Relaxed structures: P3121 BaZnO2(10-10) on R-3m CuInO2(01-12)

1 cell of BaZnO2(10-10) on 2 of CuInO2(01-12), with [1-210] along [01-1-1]; the film is strained by +3.9% and −1.5% in the plane and −1.2% along its normal. The learned potential PET-MAD placed the film on the substrate, for up to three pairs of terminations. DFT then relaxed up to 6 Å on each side of the interface, with the rest of the substrate held and the rest of the film rigid, and the same atoms of each slab alone.

The interface (12 Ba, 18 Cu, 18 In, 60 O and 12 Zn atoms), relaxed in r2SCAN+rVV10:
120
Lattice="0 6.0915 0 -6.5986 0 0 0 0 56" pbc="T T F"
O -3.299 0.641 6.679
O 0 0.641 6.679
In -4.949 1.771 7.279
In -1.65 1.771 7.279
Cu -3.299 5.005 7.275
Cu 0 5.005 7.275
O -6.598 3.211 7.702
O -3.299 3.211 7.702
O -4.949 1.597 9.427
O -1.65 1.597 9.427
In -3.3 2.924 9.89
In 0 2.924 9.89
Cu -4.947 5.954 9.99
Cu -1.647 5.954 9.99
O -4.949 4.205 10.485
O -1.65 4.205 10.485
O -3.299 2.47 12.037
O 0 2.47 12.037
Cu -3.299 0.731 12.61
Cu 0 0.731 12.61
In -4.949 3.776 12.61
In -1.65 3.776 12.61
O -3.299 5.083 13.183
O 0 5.083 13.183
O -4.949 3.364 14.752
O -1.65 3.364 14.752
Cu -4.949 1.624 15.324
Cu -1.65 1.624 15.324
In -3.299 4.67 15.324
In 0 4.67 15.324
O -4.949 5.976 15.897
O -1.65 5.976 15.897
O -3.299 4.257 17.465
O 0 4.257 17.465
Cu -3.299 2.518 18.038
Cu 0 2.518 18.038
In -4.949 5.563 18.038
In -1.65 5.563 18.038
O -3.299 0.778 18.611
O 0 0.778 18.611
O -4.949 5.151 20.179
O -1.65 5.151 20.179
In -3.299 0.365 20.752
In 0 0.365 20.752
Cu -4.949 3.411 20.752
Cu -1.65 3.411 20.752
O -4.949 1.672 21.325
O -1.65 1.672 21.325
O -3.299 6.044 22.893
O 0 6.044 22.893
In -4.949 1.259 23.466
In -1.65 1.259 23.466
Cu -3.299 4.304 23.466
Cu 0 4.304 23.466
O -3.299 2.565 24.039
O 0 2.565 24.039
O -4.951 0.816 25.576
O -1.65 0.833 25.6
In -3.319 2.135 26.179
In -6.583 2.178 26.179
Cu -4.945 5.172 26.157
Cu -1.641 5.186 26.169
O -1.674 3.437 26.721
O -4.929 3.45 26.754
Cu -6.524 5.824 28.076
O -6.551 1.621 28.255
O -3.382 1.636 28.281
Cu -3.396 5.96 28.747
In -1.658 3.015 28.865
In -4.961 3.003 29.026
O -0.005 4.314 29.218
O -3.31 4.299 29.434
O -1.713 2.012 30.66
Zn -3.303 0.977 30.945
Ba -0.051 0.193 30.964
O -4.863 2.187 31.143
O -2.805 6.025 32.446
Ba -2.424 3.469 32.553
Zn -5.704 2.99 32.803
O -6.568 4.708 33.076
O -0.385 1.672 33.668
Zn -1.341 0.027 33.813
Ba -4.668 0.229 34.214
O -4.333 2.87 34.295
O -2.142 5.105 35.231
Ba -0.238 3.291 35.817
Zn -3.526 3.75 35.815
O -4.912 5.075 36.43
O -2.698 2.837 37.29
Ba -2.408 0.18 37.535
Zn -5.723 6 37.907
O -6.559 1.652 37.951
O -0.513 4.711 38.704
Zn -1.321 2.959 38.751
Ba -4.623 3.218 39.109
O -4.326 5.875 39.347
O -2.139 2.036 40.221
Ba -0.238 0.245 40.835
Zn -3.526 0.704 40.833
O -4.912 2.029 41.448
O -2.698 5.883 42.309
Ba -2.408 3.225 42.554
Zn -5.723 2.954 42.925
O -6.559 4.698 42.97
O -0.513 1.665 43.723
Zn -1.321 6.005 43.77
Ba -4.623 0.172 44.127
O -4.326 2.83 44.366
O -2.149 4.994 45.209
Ba -0.126 3.374 45.749
Zn -3.586 3.791 45.881
O -4.964 5.171 46.414
O -3.142 2.819 47.53
Ba -2.561 0.117 47.657
O -0.202 1.669 47.918
Zn -5.823 6.084 48.059
Zn -1.474 3.041 48.338
O -0.556 4.626 48.501
Ba -4.955 3.391 49.319
O -4.387 5.805 49.284

The strained slab of P3121 BaZnO2(10-10) alone (12 Ba, 24 O and 12 Zn atoms), relaxed in r2SCAN+rVV10:
48
Lattice="0 6.0915 0 -6.5986 0 0 0 0 32" pbc="T T F"
O -1.943 1.942 6.527
Ba -0.336 0.191 6.87
Zn -3.416 1.042 7.162
O -5.088 1.65 7.692
O -2.692 5.816 8.392
Ba -2.34 3.294 8.73
Zn -5.729 2.894 9.029
O -6.557 4.653 9.055
O -0.521 1.641 9.895
Zn -1.327 6.007 9.876
Ba -4.655 0.129 10.208
O -4.341 2.807 10.466
O -2.148 5.045 11.318
Ba -0.243 3.267 11.959
Zn -3.531 3.726 11.957
O -4.917 5.051 12.573
O -2.703 2.813 13.433
Ba -2.412 0.156 13.678
Zn -5.728 5.976 14.05
O -6.564 1.628 14.094
O -0.518 4.687 14.847
Zn -1.325 2.935 14.894
Ba -4.628 3.194 15.252
O -4.331 5.851 15.49
O -2.144 2.012 16.364
Ba -0.243 0.221 16.978
Zn -3.531 0.68 16.976
O -4.917 2.005 17.591
O -2.703 5.859 18.451
Ba -2.412 3.202 18.697
Zn -5.728 2.93 19.068
O -6.564 4.674 19.113
O -0.518 1.641 19.866
Zn -1.325 5.981 19.912
Ba -4.628 0.149 20.27
O -4.331 2.806 20.508
O -2.154 4.97 21.352
Ba -0.13 3.35 21.892
Zn -3.591 3.767 22.023
O -4.969 5.147 22.557
O -3.146 2.795 23.673
Ba -2.566 0.093 23.8
O -0.207 1.645 24.061
Zn -5.828 6.06 24.202
Zn -1.479 3.017 24.481
O -0.561 4.602 24.644
O -4.392 5.781 25.426
Ba -4.96 3.367 25.462

The interface (12 Ba, 18 Cu, 18 In, 60 O and 12 Zn atoms), relaxed in r2SCAN+rVV10:
120
Lattice="0 6.0915 0 -6.5986 0 0 0 0 57.6" pbc="T T F"
O -3.299 0.641 7.032
O 0 0.641 7.032
In -4.949 1.771 7.633
In -1.65 1.771 7.633
Cu -3.299 5.005 7.628
Cu 0 5.005 7.628
O -6.598 3.211 8.055
O -3.299 3.211 8.055
O -4.949 1.597 9.78
O -1.65 1.597 9.78
In -3.3 2.924 10.243
In 0 2.924 10.243
Cu -4.947 5.954 10.343
Cu -1.647 5.954 10.343
O -4.949 4.205 10.838
O -1.65 4.205 10.838
O -3.299 2.47 12.391
O 0 2.47 12.391
Cu -3.299 0.731 12.963
Cu 0 0.731 12.963
In -4.949 3.776 12.963
In -1.65 3.776 12.963
O -3.299 5.083 13.536
O 0 5.083 13.536
O -4.949 3.364 15.105
O -1.65 3.364 15.105
Cu -4.949 1.624 15.677
Cu -1.65 1.624 15.677
In -3.299 4.67 15.677
In 0 4.67 15.677
O -4.949 5.976 16.25
O -1.65 5.976 16.25
O -3.299 4.257 17.819
O 0 4.257 17.819
Cu -3.299 2.518 18.391
Cu 0 2.518 18.391
In -4.949 5.563 18.391
In -1.65 5.563 18.391
O -3.299 0.778 18.964
O 0 0.778 18.964
O -4.949 5.151 20.533
O -1.65 5.151 20.533
In -3.299 0.365 21.105
In 0 0.365 21.105
Cu -4.949 3.411 21.105
Cu -1.65 3.411 21.105
O -4.949 1.672 21.678
O -1.65 1.672 21.678
O -3.299 6.044 23.247
O 0 6.044 23.247
In -4.949 1.259 23.819
In -1.65 1.259 23.819
Cu -3.299 4.304 23.819
Cu 0 4.304 23.819
O -3.299 2.565 24.392
O 0 2.565 24.392
O -1.66 0.849 25.949
O -4.939 0.832 25.956
Cu -1.642 5.193 26.444
In -6.586 2.113 26.537
In -3.313 2.165 26.523
Cu -4.955 5.182 26.515
O -1.63 3.455 26.987
O -4.97 3.454 27.111
O -3.267 1.79 28.669
O -0.024 1.762 28.691
Cu -3.197 0.026 29.088
In -1.631 3.15 29.104
Cu -0.092 0.014 29.279
In -4.96 3.184 29.287
O -3.219 4.402 29.622
O -0.116 4.367 29.904
Zn -4.115 0.937 31.293
O -4.853 2.694 31.3
Zn -6.141 4.109 31.945
O -5.18 5.705 32.171
O -2.583 0.916 32.429
Ba -2.855 4.433 32.366
O -0.583 3.345 33.324
Zn -1.9 1.886 33.903
Ba -5.307 1.463 34.006
O -3.307 3.161 34.617
O -1.081 1.003 35.412
Ba -0.804 4.426 35.716
Zn -4.119 4.158 36.049
O -4.943 5.903 36.136
O -5.514 2.873 36.849
Zn -6.322 1.121 36.896
Ba -3.026 1.38 37.254
O -2.729 4.037 37.492
O -0.542 0.198 38.366
Ba -5.239 4.498 38.98
Zn -1.929 4.957 38.978
O -3.315 0.191 39.593
O -1.101 4.045 40.453
Ba -0.81 1.387 40.699
Zn -4.126 1.116 41.07
O -4.963 2.86 41.114
Zn -6.322 4.167 41.914
O -5.514 5.918 41.868
Ba -3.026 4.426 42.272
O -2.729 0.991 42.51
O -0.542 3.243 43.384
Ba -5.239 1.453 43.998
Zn -1.929 1.912 43.996
O -3.315 3.237 44.612
O -1.099 0.985 45.459
Ba -0.819 4.427 45.73
Zn -4.125 4.156 46.092
O -4.969 5.905 46.164
Zn -6.331 1.149 46.924
O -5.5 2.882 46.873
Ba -3.042 1.356 47.276
O -2.753 4.031 47.52
O -0.502 0.265 48.44
Ba -5.228 4.605 48.999
Zn -1.942 4.894 49.068
O -3.208 0.199 49.645
O -0.83 3.743 50.088
Ba -1.218 1.433 50.572

The strained slab of P3121 BaZnO2(10-10) alone (12 Ba, 24 O and 12 Zn atoms), relaxed in r2SCAN+rVV10:
48
Lattice="0 6.0915 0 -6.5986 0 0 0 0 33.6" pbc="T T F"
O -4.622 2.953 7.112
Zn -4.307 1.157 7.276
Zn -5.928 4.025 7.938
O -5.335 5.796 7.911
Ba -2.769 4.444 8.106
O -2.818 0.858 8.51
O -0.545 3.312 9.189
Zn -1.896 1.899 9.789
Ba -5.242 1.426 9.99
O -3.27 3.288 10.46
O -1.085 1.04 11.333
Ba -0.827 4.433 11.591
Zn -4.111 4.17 11.947
O -4.944 5.912 12.076
Zn -6.318 1.134 12.809
O -5.511 2.885 12.763
Ba -3.023 1.393 13.167
O -2.725 4.05 13.405
O -0.538 0.21 14.28
Ba -5.236 4.511 14.893
Zn -1.925 4.97 14.891
O -3.311 0.204 15.507
O -1.097 4.057 16.367
Ba -0.807 1.4 16.612
Zn -4.122 1.129 16.984
O -4.959 2.872 17.028
Zn -6.318 4.179 17.828
O -5.511 5.931 17.781
Ba -3.023 4.438 18.186
O -2.725 1.004 18.424
O -0.538 3.256 19.298
Ba -5.236 1.465 19.912
Zn -1.925 1.924 19.91
O -3.311 3.249 20.525
O -1.095 0.998 21.372
Ba -0.816 4.44 21.643
Zn -4.122 4.169 22.006
O -4.966 5.918 22.078
Zn -6.327 1.162 22.837
O -5.496 2.895 22.786
Ba -3.038 1.368 23.189
O -2.749 4.044 23.434
O -0.498 0.278 24.354
Ba -5.224 4.617 24.913
Zn -1.938 4.906 24.981
O -3.204 0.211 25.558
O -0.826 3.756 26.002
Ba -1.214 1.446 26.486

The interface (12 Ba, 18 Cu, 18 In, 60 O and 12 Zn atoms), relaxed in r2SCAN+rVV10:
120
Lattice="0 6.0915 0 -6.5986 0 0 0 0 57.6" pbc="T T F"
O -3.299 0.641 7.005
O 0 0.641 7.005
In -4.949 1.771 7.606
In -1.65 1.771 7.606
Cu -3.299 5.005 7.601
Cu 0 5.005 7.601
O -6.598 3.211 8.028
O -3.299 3.211 8.028
O -4.949 1.597 9.754
O -1.65 1.597 9.754
In -3.3 2.924 10.217
In 0 2.924 10.217
Cu -4.947 5.954 10.317
Cu -1.647 5.954 10.317
O -4.949 4.205 10.811
O -1.65 4.205 10.811
O -3.299 2.47 12.364
O 0 2.47 12.364
Cu -3.299 0.731 12.937
Cu 0 0.731 12.937
In -4.949 3.776 12.937
In -1.65 3.776 12.937
O -3.299 5.083 13.509
O 0 5.083 13.509
O -4.949 3.364 15.078
O -1.65 3.364 15.078
Cu -4.949 1.624 15.651
Cu -1.65 1.624 15.651
In -3.299 4.67 15.651
In 0 4.67 15.651
O -4.949 5.976 16.223
O -1.65 5.976 16.223
O -3.299 4.257 17.792
O 0 4.257 17.792
Cu -3.299 2.518 18.365
Cu 0 2.518 18.365
In -4.949 5.563 18.365
In -1.65 5.563 18.365
O -3.299 0.778 18.937
O 0 0.778 18.937
O -4.949 5.151 20.506
O -1.65 5.151 20.506
In -3.299 0.365 21.079
In 0 0.365 21.079
Cu -4.949 3.411 21.079
Cu -1.65 3.411 21.079
O -4.949 1.672 21.651
O -1.65 1.672 21.651
O -3.299 6.044 23.22
O 0 6.044 23.22
In -4.949 1.259 23.793
In -1.65 1.259 23.793
Cu -3.299 4.304 23.793
Cu 0 4.304 23.793
O -3.299 2.565 24.365
O 0 2.565 24.365
O -4.944 0.817 25.939
O -1.661 0.868 25.919
Cu -1.645 5.223 26.45
In -6.593 2.125 26.511
In -3.318 2.198 26.491
Cu -4.956 5.173 26.556
O -1.622 3.48 26.969
O -4.992 3.418 27.117
O -3.197 1.745 28.604
O -0.101 1.706 28.679
Cu -3.134 6.006 28.66
In -1.653 3.246 29.098
Cu -0.165 6.001 29.085
In -4.951 2.914 29.33
O -3.365 4.369 29.443
O -6.582 4.319 29.821
O -4.853 2.196 31.308
Ba -4.467 5.703 31.434
O -2.437 4.3 32.355
Ba -0.514 2.729 32.741
Zn -3.792 2.974 32.765
O -5.21 4.309 33.48
O -3.123 1.902 34.223
Ba -2.74 5.414 34.644
O -0.294 0.89 34.884
Zn -6.069 5.246 34.911
O -0.842 3.874 35.632
Zn -1.703 2.13 35.65
Ba -5.009 2.421 36.07
O -4.746 5.069 36.4
O -2.483 1.265 37.198
Ba -0.582 5.566 37.812
Zn -3.87 6.025 37.809
O -5.256 1.258 38.425
O -3.042 5.112 39.285
Ba -2.752 2.455 39.531
Zn -6.067 2.183 39.902
O -0.305 3.927 39.946
O -0.857 0.894 40.7
Zn -1.665 5.234 40.746
Ba -4.967 5.493 41.104
O -4.67 2.059 41.342
O -2.483 4.311 42.216
Ba -0.582 2.52 42.83
Zn -3.87 2.979 42.828
O -5.256 4.304 43.443
O -3.042 2.067 44.304
Ba -2.752 5.5 44.549
Zn -6.067 5.229 44.921
O -0.305 0.881 44.965
O -0.857 3.94 45.718
Zn -1.674 2.188 45.791
Ba -4.95 2.449 46.148
O -4.702 5.159 46.382
O -2.531 1.305 47.265
Ba -0.535 5.553 47.759
Zn -3.884 6.004 47.935
O -5.245 1.325 48.543
O -3.004 4.964 49.234
Ba -3.03 2.459 49.635
Zn -6.467 2.046 49.781
O -0.459 3.812 49.82
Zn -1.483 5.262 50.447
O -1.173 0.966 50.593

The strained slab of P3121 BaZnO2(10-10) alone (12 Ba, 24 O and 12 Zn atoms), relaxed in r2SCAN+rVV10:
48
Lattice="0 6.0915 0 -6.5986 0 0 0 0 33.6" pbc="T T F"
Ba -4.568 5.571 7.135
O -4.98 1.815 7.559
O -2.581 4.33 8.052
Zn -3.862 2.927 8.629
Ba -0.574 2.662 8.722
O -5.293 4.414 9.247
O -3.06 2.068 10.178
Ba -2.751 5.478 10.427
O -0.308 0.929 10.827
Zn -6.062 5.292 10.769
O -0.833 3.944 11.516
Zn -1.684 2.2 11.612
Ba -4.986 2.453 11.967
O -4.695 5.108 12.223
O -2.492 1.274 13.084
Ba -0.59 5.575 13.697
Zn -3.879 6.034 13.695
O -5.264 1.267 14.311
O -3.05 5.121 15.171
Ba -2.76 2.463 15.416
Zn -6.076 2.192 15.788
O -0.314 3.936 15.832
O -0.865 0.903 16.585
Zn -1.673 5.243 16.632
Ba -4.976 5.502 16.99
O -4.679 2.068 17.228
O -2.492 4.32 18.102
Ba -0.59 2.529 18.716
Zn -3.879 2.988 18.714
O -5.264 4.313 19.329
O -3.05 2.075 20.189
Ba -2.76 5.509 20.435
Zn -6.076 5.238 20.806
O -0.314 0.89 20.851
O -0.865 3.949 21.604
Zn -1.683 2.197 21.676
Ba -4.958 2.458 22.034
O -4.71 5.168 22.268
O -2.54 1.313 23.151
Ba -0.544 5.561 23.645
Zn -3.893 6.013 23.82
O -5.253 1.334 24.429
O -3.012 4.973 25.12
Ba -3.039 2.467 25.521
Zn -6.476 2.055 25.667
O -0.468 3.82 25.706
Zn -1.492 5.271 26.332
O -1.182 0.975 26.479
